Relaxed structures: F-43m BP(110) on F-43m CdTe(110)

2 cells of BP(110) on 1 of CdTe(110), with [001] along [1-10]; the film is strained by +1.9% and +1.9% in the plane and −0.4% along its normal. The learned potential PET-MAD placed the film on the substrate, for up to three pairs of terminations. DFT then relaxed up to 6 Å on each side of the interface, with the rest of the substrate held and the rest of the film rigid, and the same atoms of each slab alone.

The strained slab of F-43m BP(110) alone (28 B and 28 P atoms), relaxed in r2SCAN+rVV10:
56
Lattice="4.6152 0 0 0 6.5269 0 0 0 34.56" pbc="T T F"
P 0.544 0.001 6.825
P 0.545 3.264 6.825
B 1.48 1.632 7.28
B 1.48 4.896 7.279
B 4.024 0 8.506
P 2.92 1.632 8.506
B 4.024 3.264 8.505
P 2.92 4.895 8.505
P 0.57 0.001 10.1
B 1.71 1.633 10.111
P 0.569 3.264 10.099
B 1.71 4.896 10.111
B 4.026 0 11.7
P 2.881 1.632 11.7
B 4.027 3.263 11.7
P 2.881 4.895 11.7
P 0.57 0.001 13.295
B 1.715 1.632 13.295
P 0.57 3.264 13.295
B 1.715 4.896 13.295
B 4.022 0 14.889
P 2.877 1.632 14.889
B 4.022 3.264 14.889
P 2.877 4.896 14.889
P 0.57 0.001 16.483
B 1.715 1.632 16.483
P 0.57 3.264 16.483
B 1.715 4.896 16.483
B 4.022 0 18.076
P 2.877 1.632 18.076
B 4.022 3.264 18.076
P 2.877 4.896 18.076
P 0.57 0.001 19.67
B 1.715 1.632 19.67
P 0.57 3.264 19.67
B 1.715 4.896 19.67
B 4.022 0 21.264
P 2.877 1.632 21.263
B 4.022 3.264 21.264
P 2.877 4.896 21.263
P 0.57 0.001 22.857
B 1.715 1.632 22.858
P 0.57 3.264 22.857
B 1.715 4.896 22.858
B 4.018 0 24.445
P 2.875 1.633 24.45
B 4.018 3.264 24.445
P 2.875 4.896 24.45
P 0.613 0.002 26.047
P 0.613 3.265 26.047
B 1.721 1.633 26.058
B 1.721 4.896 26.058
B 3.8 0.002 27.286
B 3.8 3.265 27.286
P 2.861 1.632 27.737
P 2.861 4.895 27.737
